Relaxed crystal structures

Cu2BeSnTe4 (I-4), relaxed in HSE06+D3:
{"group": "I-4", "cell": {"a": 5.932, "c": 11.699}, "sites": [["Cu", "2a", 0, 0, 0], ["Cu", "2c", 0, 0.5, 0.25], ["Be", "2b", 0, 0, 0.5], ["Sn", "2d", 0, 0.5, 0.75], ["Te", "8g", 0.2249, 0.254, 0.3868]]}

CuMg2AlTe4 (I-4), relaxed in HSE06+D3:
{"group": "I-4", "cell": {"a": 6.172, "c": 12.201}, "sites": [["Mg", "2a", 0, 0, 0], ["Mg", "2c", 0, 0.5, 0.25], ["Cu", "2b", 0, 0, 0.5], ["Al", "2d", 0, 0.5, 0.75], ["Te", "8g", 0.2495, 0.2276, 0.3764]]}

AgMgCdAlTe4 (I-4), relaxed in HSE06+D3:
{"group": "I-4", "cell": {"a": 6.264, "c": 12.603}, "sites": [["Mg", "2a", 0, 0, 0], ["Cd", "2c", 0, 0.5, 0.25], ["Ag", "2b", 0, 0, 0.5], ["Al", "2d", 0, 0.5, 0.75], ["Te", "8g", 0.2655, 0.2364, 0.3724]]}

LiMgCdAlTe4 (I-4), relaxed in HSE06+D3:
{"group": "I-4", "cell": {"a": 6.228, "c": 12.416}, "sites": [["Mg", "2a", 0, 0, 0], ["Cd", "2c", 0, 0.5, 0.25], ["Li", "2b", 0, 0, 0.5], ["Al", "2d", 0, 0.5, 0.75], ["Te", "8g", 0.2581, 0.2284, 0.3758]]}

Li2MgSiTe4 (I-4), relaxed in HSE06+D3:
{"group": "I-4", "cell": {"a": 6.239, "c": 11.712}, "sites": [["Li", "2a", 0, 0, 0], ["Li", "2c", 0, 0.5, 0.25], ["Mg", "2b", 0, 0, 0.5], ["Si", "2d", 0, 0.5, 0.75], ["Te", "8g", 0.2739, 0.2407, 0.37]]}

Li2CdSiTe4 (I-4), relaxed in HSE06+D3:
{"group": "I-4", "cell": {"a": 6.23, "c": 11.845}, "sites": [["Li", "2a", 0, 0, 0], ["Li", "2c", 0, 0.5, 0.25], ["Cd", "2b", 0, 0, 0.5], ["Si", "2d", 0, 0.5, 0.75], ["Te", "8g", 0.2766, 0.2447, 0.368]]}

NaLiCdSiTe4 (I-4), relaxed in HSE06+D3:
{"group": "I-4", "cell": {"a": 6.87, "c": 10.185}, "sites": [["Li", "2a", 0, 0, 0], ["Na", "2c", 0, 0.5, 0.25], ["Cd", "2b", 0, 0, 0.5], ["Si", "2d", 0, 0.5, 0.75], ["Te", "8g", 0.2916, 0.223, 0.3802]]}

LiMgZnGaTe4 (I-4), relaxed in HSE06+D3:
{"group": "I-4", "cell": {"a": 6.175, "c": 12.051}, "sites": [["Zn", "2a", 0, 0, 0], ["Mg", "2c", 0, 0.5, 0.25], ["Li", "2b", 0, 0, 0.5], ["Ga", "2d", 0, 0.5, 0.75], ["Te", "8g", 0.2616, 0.2403, 0.3787]]}

LiMg2InTe4 (I-4), relaxed in HSE06+D3:
{"group": "I-4", "cell": {"a": 6.314, "c": 12.65}, "sites": [["Mg", "2a", 0, 0, 0], ["Mg", "2c", 0, 0.5, 0.25], ["Li", "2b", 0, 0, 0.5], ["In", "2d", 0, 0.5, 0.75], ["Te", "8g", 0.2436, 0.2451, 0.3789]]}

Li2GaAlTe4 (I-4), relaxed in HSE06+D3:
{"group": "I-4", "cell": {"a": 6.201, "c": 11.629}, "sites": [["Li", "2a", 0, 0, 0], ["Li", "2c", 0, 0.5, 0.25], ["Al", "2b", 0, 0, 0.5], ["Ga", "2d", 0, 0.5, 0.75], ["Te", "8g", 0.25, 0.2404, 0.3757]]}

Li2CdSiTe4 (Pmn21), relaxed in HSE06+D3:
{"group": "Pmn2_1", "cell": {"a": 8.547, "b": 7.474, "c": 7.128}, "sites": [["Li", "4b", 0.2543, 0.3221, 0], ["Cd", "2a", 0, 0.8511, 0.9905], ["Si", "2a", 0, 0.1741, 0.4923], ["Te", "4b", 0.232, 0.3409, 0.3713], ["Te", "2a", 0, 0.8588, 0.3847], ["Te", "2a", 0, 0.1955, 0.8415]]}

Li2CdSiTe4 (C2/m), relaxed in HSE06+D3:
{"group": "C2/m", "cell": {"a": 14.746, "b": 8.319, "c": 6.852, "beta": 85.04}, "sites": [["Li", "2c", 0, 0, 0.5], ["Li", "2d", 0, 0.5, 0.5], ["Li", "4f", 0.25, 0.25, 0.5], ["Cd", "4i", 0.1494, 0, 0.8912], ["Si", "4i", 0.3438, 0, 0.1205], ["Te", "4i", 0.1845, 0, 0.2848], ["Te", "4i", 0.336, 0, 0.761], ["Te", "8j", 0.4305, 0.2286, 0.2541]]}
